Relaxed structures from a DFT study of Fe on Ga's site at the threading screw (c-type) dislocation in GaN (P63mc)

They can include metastable forms and reference structures, such as a clean host or a free molecule. Learned potentials proposed many of the starting structures, and made any amorphous part.

The defect in the dipole's cell (FeGa335N336, charge +1, net moment 4 μB), relaxed in r2SCAN:
672
Lattice="17.5781 -19.2567 2.5678 20.6375 19.2567 -2.5087 0 0 10.3674" pbc="T T T"
N 15.378 13.296 -1.377
N 16.967 10.533 -1.335
N 23.312 10.563 -1.309
N 24.891 13.332 -1.297
N 20.138 10.552 -1.244
N 18.54 13.315 -1.183
N 21.716 13.326 -1.161
N 23.284 16.096 -0.992
Ga 13.752 8.691 -0.913
Ga 26.522 8.735 -0.898
N 20.105 16.087 -0.943
Ga 15.347 11.445 -0.791
Ga 15.349 5.945 -0.66
Ga 24.929 5.987 -0.69
Ga 16.944 8.699 -0.682
Ga 23.331 8.728 -0.674
Ga 24.923 11.481 -0.738
Ga 20.138 8.716 -0.601
Ga 18.536 11.458 -0.615
Ga 21.73 11.471 -0.599
Ga 16.932 14.206 -0.56
Ga 18.547 5.96 -0.513
Ga 21.74 5.975 -0.52
Ga 20.123 14.214 -0.457
Ga 23.317 14.225 -0.512
Ga 23.342 3.238 -0.357
N 4.244 3.239 -0.252
Ga 16.961 3.21 -0.332
Ga 20.155 3.222 -0.285
Ga 18.512 16.957 -0.232
Ga 21.698 16.967 -0.224
Ga 12.2 0.461 0.015
Ga 15.391 0.466 -0.013
Ga 18.581 0.469 -0.001
Ga 21.762 0.481 0.006
Ga 24.926 0.504 -0.028
N 32.799 3.214 0.004
N 7.494 3.228 0.056
N 9.262 0.388 0.23
Ga 2.628 2.288 0.23
Ga 23.393 -2.27 0.386
Ga 5.825 2.286 0.35
Ga 34.45 2.263 0.39
N 28.269 -3.183 0.517
Ga 13.828 -2.281 0.476
N 9.053 5.946 0.502
N 31.231 5.975 0.467
N 29.579 3.232 0.632
Ga 26.581 -2.276 0.655
Ga 31.244 2.292 0.684
N 10.621 8.7 0.699
N 29.657 8.737 0.726
Ga 24.98 -5.028 0.793
N 8.945 -3.141 0.769
N 10.741 3.211 0.805
Ga 32.872 5.032 0.847
N 7.427 -5.92 0.912
Ga 12.244 -5.018 0.901
Ga 10.633 -2.24 0.931
Ga 9.051 2.383 0.869
Ga 7.393 5.028 0.871
N 28.065 5.974 0.915
N 12.225 5.941 0.971
N 13.795 8.694 1.043
Ga 10.651 -7.762 1.133
Ga 26.568 -7.793 1.089
N 26.485 8.736 1.058
Ga 28.153 -5.021 1.212
N 31.386 -3.182 1.178
Ga 8.986 7.773 1.151
N 15.39 11.44 1.163
N 24.897 11.5 1.217
N 5.808 -3.16 1.31
N 26.514 3.172 1.321
Ga 29.712 5.045 1.305
N 15.377 5.918 1.297
N 24.911 5.953 1.265
N 16.967 8.686 1.272
N 23.316 8.721 1.28
N 18.551 11.466 1.339
Ga 9.061 -4.979 1.355
N 13.806 3.135 1.434
Ga 10.584 5.02 1.389
N 18.559 5.931 1.442
N 21.739 5.945 1.435
N 20.141 8.706 1.353
N 21.723 11.482 1.354
N 16.969 14.227 1.394
N 23.303 14.255 1.443
Ga 7.476 -7.764 1.49
Ga 29.74 -7.804 1.458
N 34.509 -3.169 1.534
Ga 12.165 7.78 1.539
Ga 28.115 7.815 1.534
N 20.131 14.239 1.497
Ga 29.753 -2.259 1.592
N 28.323 0.287 1.636
N 16.98 3.163 1.625
N 23.348 3.177 1.6
Ga 31.33 -5.054 1.709
N 7.159 -0.368 1.659
N 20.165 3.176 1.671
Ga 13.758 10.528 1.655
Ga 26.521 10.573 1.707
N 18.535 16.995 1.722
N 21.704 17.004 1.731
Ga 5.873 -5.026 1.778
N 4.157 -0.388 1.803
Ga 28.145 2.286 1.819
Ga 26.538 5.062 1.8
Ga 15.35 7.778 1.84
Ga 24.933 7.813 1.837
Ga 7.393 -2.25 1.883
N 1.012 -0.407 1.854
N 32.861 -0.379 1.884
N 36.052 -0.409 1.927
N 15.42 0.394 1.943
N 25.006 0.399 1.932
Ga 13.755 5.024 1.866
Ga 16.952 10.523 1.897
Ga 23.333 10.562 1.921
Ga 15.369 13.25 1.856
Ga 24.925 13.323 1.931
N 29.593 -0.316 2.046
N 12.254 0.289 1.97
N 18.6 0.417 1.955
N 21.792 0.421 1.963
Ga 12.233 2.218 2.049
Ga 18.548 7.789 1.994
Ga 21.741 7.804 1.994
Ga 20.14 10.547 1.987
Ga 18.54 13.286 2.047
Ga 16.955 5.039 2.093
Ga 23.345 5.058 2.071
Ga 21.73 13.304 2.068
N 18.602 -16.024 2.25
Ga 4.244 -2.277 2.184
Ga 32.902 -2.301 2.181
N 2.614 2.352 2.186
Ga 20.151 5.049 2.155
Ga 23.316 16.06 2.234
N 15.384 -16.032 2.307
N 17.022 -2.336 2.273
N 20.215 -2.327 2.258
N 23.42 -2.327 2.344
Ga 8.804 0.343 2.305
Ga 15.386 2.287 2.312
Ga 24.949 2.307 2.261
N 34.435 2.341 2.349
N 5.802 2.381 2.3
Ga 20.122 16.043 2.285
N 13.839 -2.36 2.428
Ga 18.57 2.299 2.39
Ga 21.759 2.307 2.386
N 16.998 -13.29 2.5
N 20.209 -13.286 2.508
N 18.617 -5.071 2.481
N 21.815 -5.065 2.534
N 13.788 -13.289 2.649
N 18.608 -10.549 2.603
N 17.012 -7.812 2.626
N 20.214 -7.808 2.615
N 15.421 -5.078 2.578
N 26.65 -2.357 2.62
Ga 2.595 0.463 2.588
Ga 5.713 0.475 2.581
N 23.424 -13.292 2.69
N 15.403 -10.551 2.679
N 21.815 -10.548 2.683
N 25.012 -5.057 2.748
Ga 13.849 -0.459 2.747
Ga 17.011 -0.453 2.694
Ga 20.19 -0.446 2.696
Ga 23.378 -0.438 2.723
Ga 34.478 0.442 2.698
Ga 31.376 0.542 2.714
Ga 37.648 0.454 2.669
N 31.228 2.418 2.655
Ga 17.008 -16.974 2.803
N 13.813 -7.812 2.789
N 23.415 -7.804 2.758
Ga 26.574 -0.451 2.76
N 8.965 2.27 2.825
N 7.422 5.059 2.825
N 32.846 5.081 2.802
N 25.017 -10.555 2.918
N 12.201 -10.532 2.903
N 12.232 -5.088 2.853
N 10.678 -2.42 2.891
N 26.603 -7.804 3.044
Ga 18.618 -3.201 2.974
Ga 21.802 -3.194 3.013
Ga 4.2 3.212 2.974
Ga 15.416 -14.226 3.124
Ga 18.605 -14.222 3.058
Ga 21.792 -14.222 3.145
N 10.609 -7.767 3.091
Ga 15.446 -3.208 3.061
Ga 10.718 -0.533 3.101
N 9.032 7.765 3.109
Ga 17.016 -11.47 3.233
Ga 20.201 -11.467 3.238
Ga 17.028 -5.96 3.199
Ga 20.208 -5.954 3.18
N 28.2 -5.072 3.169
Ga 24.993 -3.181 3.2
Ga 32.88 3.208 3.23
Ga 15.431 -8.717 3.336
Ga 18.613 -8.713 3.253
Ga 21.796 -8.711 3.323
Ga 23.388 -5.95 3.315
N 9.008 -4.988 3.316
Ga 7.377 3.178 3.269
N 29.635 5.037 3.264
Ga 13.828 -11.464 3.382
Ga 23.384 -11.472 3.402
N 29.786 -7.804 3.414
N 7.431 -7.75 3.447
Ga 13.854 -5.97 3.377
Ga 12.302 -3.237 3.358
N 10.629 4.97 3.351
Ga 24.973 -8.719 3.542
N 29.92 -2.501 3.522
N 12.206 7.751 3.497
N 28.069 7.8 3.49
Ga 12.24 -8.697 3.563
Ga 26.553 -5.964 3.619
N 13.789 10.528 3.611
Ga 10.653 -11.454 3.673
Ga 10.654 -5.927 3.719
N 31.412 -5.09 3.66
N 5.84 -4.977 3.736
Ga 28.182 -3.253 3.743
Ga 8.98 5.921 3.726
Ga 31.292 5.956 3.693
N 26.486 10.568 3.663
N 7.425 -2.169 3.842
N 27.974 2.225 3.763
N 13.8 4.985 3.823
N 26.47 5.036 3.754
N 15.379 7.763 3.796
N 24.899 7.802 3.792
N 15.367 13.309 3.809
Ga 9.063 -8.686 3.893
Ga 28.15 -8.723 3.877
Ga 29.637 3.217 3.865
N 18.555 7.78 3.948
N 21.727 7.795 3.947
Ga 10.573 8.692 3.926
N 16.962 10.538 3.85
N 20.136 10.555 3.94
N 23.311 10.564 3.875
N 24.89 13.332 3.887
Ga 9.077 -3.161 3.974
N 12.245 2.177 3.994
Ga 10.567 3.135 3.997
N 16.972 5.011 4.047
N 23.312 5.037 4.025
Ga 29.702 8.728 3.953
N 18.536 13.318 4.002
N 21.714 13.327 4.023
Ga 29.748 -5.982 4.053
Ga 7.476 -5.924 4.139
N 32.969 -2.27 4.13
N 4.247 -2.231 4.14
Ga 29.734 -0.714 4.133
N 20.145 5.026 4.108
Ga 28.108 5.981 4.146
N 24.879 2.273 4.212
Ga 12.156 5.927 4.198
N 20.102 16.088 4.241
N 23.283 16.096 4.192
N 15.388 2.247 4.266
N 18.566 2.264 4.344
N 21.735 2.274 4.339
Ga 13.751 8.694 4.27
Ga 26.521 8.735 4.286
Ga 31.383 -3.317 4.439
Ga 15.342 11.452 4.393
Ga 24.923 11.481 4.445
Ga 5.892 -3.172 4.535
N 2.636 0.502 4.541
N 5.843 0.535 4.513
Ga 26.507 3.249 4.535
Ga 15.347 5.947 4.523
Ga 24.925 5.988 4.494
Ga 16.942 8.702 4.501
Ga 23.33 8.73 4.509
N 16.983 -0.49 4.649
N 37.661 0.491 4.624
Ga 20.136 8.718 4.583
Ga 18.533 11.461 4.569
Ga 21.729 11.472 4.585
Ga 16.926 14.211 4.624
N 13.78 -0.507 4.704
N 20.165 -0.483 4.65
N 23.321 -0.48 4.675
N 26.399 -0.482 4.712
N 31.296 0.407 4.674
N 34.481 0.48 4.652
Ga 13.746 3.197 4.656
Ga 18.544 5.963 4.67
Ga 21.736 5.979 4.663
Ga 20.121 14.215 4.728
Ga 23.316 14.225 4.672
N 16.998 -16.917 4.76
Ga 34.518 -3.232 4.761
Ga 23.329 3.244 4.826
N 18.604 -3.226 4.929
Ga 7.504 -0.401 4.897
Ga 28.007 0.5 4.904
N 4.245 3.24 4.931
Ga 16.957 3.212 4.852
Ga 20.148 3.225 4.899
N 18.601 -14.175 5.012
N 15.396 -3.23 5.018
N 21.808 -3.224 4.969
Ga 4.253 -0.447 5.037
Ga 18.506 16.958 4.953
Ga 21.696 16.967 4.96
N 15.401 -14.181 5.079
N 21.8 -14.167 5.099
N 20.215 -5.964 5.135
Ga 1.05 -0.46 5.083
Ga 32.889 -0.507 5.102
N 10.464 -0.404 5.083
N 17.005 -11.442 5.187
N 20.208 -11.439 5.191
N 18.611 -8.703 5.206
N 17.008 -5.966 5.153
N 25.014 -3.222 5.158
Ga 36.079 -0.475 5.155
Ga 12.199 0.462 5.199
Ga 15.388 0.467 5.17
Ga 18.571 0.47 5.183
Ga 21.74 0.483 5.19
Ga 24.876 0.516 5.169
N 7.495 3.228 5.24
N 32.811 3.215 5.188
N 13.803 -11.44 5.337
N 15.405 -8.703 5.29
N 21.816 -8.706 5.277
N 13.797 -5.959 5.334
N 23.421 -5.966 5.271
N 12.168 -3.202 5.322
N 23.411 -11.45 5.356
N 9.262 0.388 5.414
Ga 2.63 2.289 5.414
Ga 15.416 -16.058 5.532
Ga 18.599 -16.049 5.478
N 12.199 -8.697 5.519
N 25.016 -8.72 5.499
Ga 17.009 -2.283 5.502
Ga 20.195 -2.279 5.485
Ga 5.826 2.286 5.534
N 10.607 -11.458 5.63
N 26.617 -5.961 5.578
Ga 23.377 -2.267 5.567
Ga 34.461 2.263 5.571
N 31.234 5.971 5.65
Ga 17.012 -13.301 5.729
Ga 20.194 -13.296 5.737
N 10.589 -5.93 5.678
Ga 18.611 -5.035 5.711
N 28.235 -3.172 5.701
Ga 13.826 -2.281 5.66
N 9.054 5.948 5.685
Ga 18.608 -10.544 5.833
N 9.019 -8.694 5.849
N 28.197 -8.73 5.835
Ga 20.204 -7.789 5.845
Ga 15.427 -5.036 5.809
Ga 21.796 -5.032 5.763
Ga 26.546 -2.246 5.812
Ga 31.263 2.251 5.828
N 29.587 3.214 5.812
Ga 13.834 -13.295 5.877
Ga 23.377 -13.304 5.916
Ga 15.425 -10.543 5.909
Ga 21.793 -10.545 5.912
Ga 17.019 -7.79 5.856
N 10.621 8.702 5.883
N 29.657 8.736 5.909
Ga 13.834 -7.786 6.019
Ga 23.389 -7.791 5.987
N 29.785 -5.955 6.009
Ga 24.974 -5.026 5.977
N 8.945 -3.142 5.953
N 10.741 3.212 5.988
Ga 32.875 5.027 6.03
Ga 24.978 -10.559 6.146
Ga 12.24 -10.537 6.13
N 7.426 -5.92 6.096
Ga 12.243 -5.018 6.085
Ga 10.633 -2.241 6.115
Ga 9.052 2.384 6.053
Ga 7.394 5.029 6.055
N 28.068 5.97 6.1
N 12.225 5.942 6.155
N 13.794 8.697 6.226
N 26.486 8.735 6.242
Ga 10.65 -7.763 6.317
Ga 26.565 -7.792 6.272
Ga 8.986 7.774 6.335
N 15.385 11.45 6.346
Ga 28.141 -5.013 6.388
N 31.339 -3.148 6.38
N 24.907 5.959 6.449
N 24.896 11.5 6.401
Ga 9.06 -4.979 6.539
N 5.807 -3.16 6.494
N 26.497 3.182 6.492
Ga 29.719 5.039 6.481
N 15.376 5.92 6.48
N 16.965 8.691 6.455
N 20.139 8.709 6.537
N 23.315 8.724 6.464
N 18.548 11.47 6.522
N 21.722 11.484 6.538
Ga 29.736 -7.798 6.641
N 13.805 3.136 6.618
Ga 10.585 5.02 6.573
N 18.557 5.934 6.625
N 21.736 5.948 6.618
N 16.962 14.235 6.578
N 23.301 14.256 6.627
Ga 7.476 -7.764 6.673
N 34.498 -3.164 6.719
Ga 12.165 7.782 6.723
Ga 28.116 7.813 6.717
N 20.127 14.242 6.681
Ga 29.689 -2.2 6.759
N 7.159 -0.368 6.842
N 16.979 3.164 6.809
N 23.341 3.184 6.784
Ga 13.756 10.531 6.839
Ga 31.313 -5.039 6.889
N 28.199 0.393 6.878
N 20.162 3.178 6.855
Ga 26.521 10.573 6.891
N 18.525 16.999 6.906
N 21.699 17.004 6.915
Ga 5.872 -5.027 6.962
N 1.011 -0.407 7.039
N 4.157 -0.388 6.987
Ga 28.139 2.336 6.979
Ga 13.755 5.025 7.049
Ga 26.533 5.065 6.976
Ga 15.349 7.78 7.024
Ga 24.932 7.816 7.021
Ga 15.359 13.261 7.038
Ga 7.392 -2.25 7.067
N 32.856 -0.37 7.076
N 36.05 -0.409 7.114
N 15.419 0.394 7.127
N 18.596 0.418 7.139
N 21.782 0.424 7.148
N 24.976 0.418 7.135
Ga 16.948 10.528 7.08
Ga 23.332 10.564 7.104
Ga 24.924 13.323 7.115
N 12.253 0.289 7.154
Ga 12.232 2.218 7.233
Ga 18.546 7.791 7.178
Ga 21.74 7.807 7.178
Ga 20.138 10.549 7.17
Ga 18.535 13.291 7.23
N 29.444 -0.264 7.304
Ga 16.954 5.04 7.277
Ga 20.149 5.051 7.339
Ga 23.341 5.063 7.255
Ga 21.728 13.306 7.251
N 18.606 -16.023 7.433
Ga 4.243 -2.277 7.368
N 20.212 -2.326 7.442
Ga 32.887 -2.292 7.361
Ga 24.945 2.322 7.446
N 2.615 2.352 7.37
Ga 23.313 16.061 7.418
N 15.392 -16.029 7.489
N 17.02 -2.336 7.457
N 23.413 -2.322 7.526
Ga 8.803 0.343 7.489
Ga 15.385 2.287 7.496
N 34.443 2.342 7.532
N 5.803 2.381 7.484
Ga 20.115 16.046 7.468
N 13.838 -2.36 7.612
Ga 18.569 2.299 7.574
Ga 21.757 2.309 7.569
N 16.999 -13.289 7.683
N 20.211 -13.285 7.692
N 18.616 -5.07 7.665
N 21.814 -5.063 7.718
N 13.79 -13.289 7.833
N 18.608 -10.549 7.787
N 17.012 -7.812 7.809
N 20.214 -7.807 7.799
N 15.42 -5.079 7.762
N 26.637 -2.319 7.794
Ga 2.595 0.463 7.772
Ga 5.713 0.475 7.765
N 31.243 2.419 7.823
N 23.425 -13.291 7.874
N 15.403 -10.551 7.863
N 21.816 -10.547 7.867
N 23.416 -7.801 7.942
N 25.012 -5.046 7.933
Ga 13.848 -0.458 7.931
Ga 17.009 -0.453 7.878
Ga 20.186 -0.446 7.881
Ga 23.371 -0.433 7.905
Ga 26.581 -0.402 7.911
Ga 34.472 0.445 7.884
Ga 31.355 0.549 7.882
Ga 37.647 0.454 7.854
Ga 17.014 -16.973 7.986
N 13.813 -7.813 7.972
N 12.232 -5.088 8.037
N 8.965 2.27 8.009
N 7.423 5.059 8.008
N 32.851 5.082 7.986
N 25.018 -10.553 8.102
N 12.201 -10.533 8.086
N 10.678 -2.42 8.075
Ga 18.607 -14.221 8.241
N 26.603 -7.8 8.228
Ga 15.445 -3.208 8.245
Ga 18.617 -3.201 8.157
Ga 21.801 -3.192 8.197
Ga 4.201 3.212 8.158
Ga 15.418 -14.225 8.307
Ga 21.793 -14.221 8.329
N 10.609 -7.767 8.274
N 28.197 -5.059 8.347
Ga 10.717 -0.533 8.285
N 9.033 7.764 8.293
Ga 17.016 -11.47 8.417
Ga 20.202 -11.466 8.421
Ga 18.614 -8.713 8.437
Ga 17.028 -5.96 8.383
Ga 20.208 -5.953 8.364
Ga 24.995 -3.165 8.378
Ga 32.887 3.208 8.407
N 29.649 5.051 8.44
Ga 15.431 -8.717 8.52
Ga 21.797 -8.709 8.506
Ga 23.389 -5.945 8.498
N 9.007 -4.988 8.5
Ga 12.302 -3.237 8.542
Ga 7.378 3.178 8.452
N 10.63 4.969 8.535
Ga 13.829 -11.464 8.566
Ga 23.384 -11.471 8.586
N 7.431 -7.75 8.631
N 29.784 -7.798 8.598
Ga 13.853 -5.97 8.561
Ga 12.24 -8.697 8.746
Ga 24.974 -8.717 8.726
N 29.877 -2.425 8.739
N 12.207 7.749 8.681
N 28.071 7.802 8.673
Ga 26.551 -5.959 8.802
N 31.396 -5.066 8.838
N 13.792 10.524 8.794
N 26.487 10.568 8.846
Ga 10.653 -11.456 8.856
Ga 10.654 -5.928 8.903
N 5.839 -4.977 8.92
Ga 28.157 -3.245 8.918
N 28.027 2.268 8.922
N 26.479 5.038 8.935
Ga 8.98 5.921 8.909
Ga 31.301 5.965 8.876
N 7.424 -2.17 9.026
Ga 29.677 3.237 9.04
N 13.801 4.984 9.007
N 15.381 7.761 8.979
N 24.901 7.8 8.976
Ga 9.063 -8.687 9.076
Ga 28.149 -8.72 9.061
N 18.557 7.778 9.131
N 21.73 7.792 9.131
Ga 10.573 8.691 9.11
Ga 29.704 8.73 9.137
Ga 29.743 -5.976 9.238
Ga 9.076 -3.161 9.158
N 12.246 2.176 9.178
Ga 10.568 3.135 9.181
N 16.974 5.01 9.231
N 23.319 5.033 9.209
Ga 7.475 -5.924 9.322
N 32.953 -2.255 9.308
N 4.245 -2.231 9.324
Ga 29.655 -0.642 9.301
N 20.149 5.024 9.292
Ga 28.117 5.983 9.327
N 15.391 2.246 9.45
N 24.908 2.275 9.402
Ga 12.157 5.926 9.382
N 18.572 2.264 9.528
N 21.748 2.271 9.523
Ga 31.366 -3.296 9.614
Ga 5.89 -3.172 9.718
N 2.63 0.501 9.725
N 5.841 0.535 9.697
Ga 26.531 3.263 9.727
N 16.989 -0.489 9.833
N 20.181 -0.481 9.836
N 34.436 0.481 9.838
N 37.645 0.491 9.808
Ga 13.748 3.197 9.84
N 17.001 -16.917 9.943
Ga 34.505 -3.223 9.944
N 13.783 -0.507 9.887
N 23.36 -0.481 9.861
N 26.516 -0.5 9.893
N 31.189 0.407 9.86
N 18.609 -3.225 10.113
Ga 7.503 -0.401 10.081
Fe 27.895 0.727 10.145
N 18.603 -14.175 10.196
N 15.398 -3.229 10.201
N 21.818 -3.221 10.154
Ga 4.249 -0.447 10.22
N 15.404 -14.18 10.262
N 21.8 -14.167 10.282
N 17.009 -5.965 10.337
N 20.217 -5.963 10.318
N 25.036 -3.218 10.342
Ga 1.041 -0.459 10.266
Ga 32.834 -0.505 10.287
Ga 36.056 -0.471 10.336
N 10.465 -0.404 10.266
N 17.006 -11.441 10.371
N 20.209 -11.438 10.375
N 18.612 -8.702 10.39
N 13.805 -11.439 10.52
N 23.412 -11.45 10.54
N 15.406 -8.702 10.474
N 21.817 -8.704 10.46
N 13.798 -5.958 10.517
N 23.425 -5.964 10.454
N 12.169 -3.202 10.505
Ga 15.419 -16.057 10.716
Ga 18.6 -16.049 10.661
N 12.2 -8.694 10.703
N 25.018 -8.719 10.682
Ga 17.012 -2.283 10.686
Ga 20.202 -2.279 10.669
N 10.611 -11.451 10.812
N 26.626 -5.96 10.761
Ga 17.013 -13.3 10.913
Ga 20.194 -13.296 10.921
N 10.59 -5.929 10.862
Ga 18.614 -5.034 10.895
Ga 21.8 -5.031 10.947
Ga 18.609 -10.543 11.017
N 9.02 -8.692 11.032
N 28.2 -8.732 11.018
Ga 17.02 -7.789 11.04
Ga 20.206 -7.788 11.029
Ga 15.428 -5.035 10.993
Ga 13.837 -13.294 11.06
Ga 23.377 -13.304 11.1
Ga 15.426 -10.542 11.092
Ga 21.794 -10.545 11.096
Ga 13.835 -7.785 11.203
Ga 23.391 -7.791 11.17
N 29.794 -5.962 11.194
Ga 24.979 -10.559 11.329
Ga 12.243 -10.534 11.314
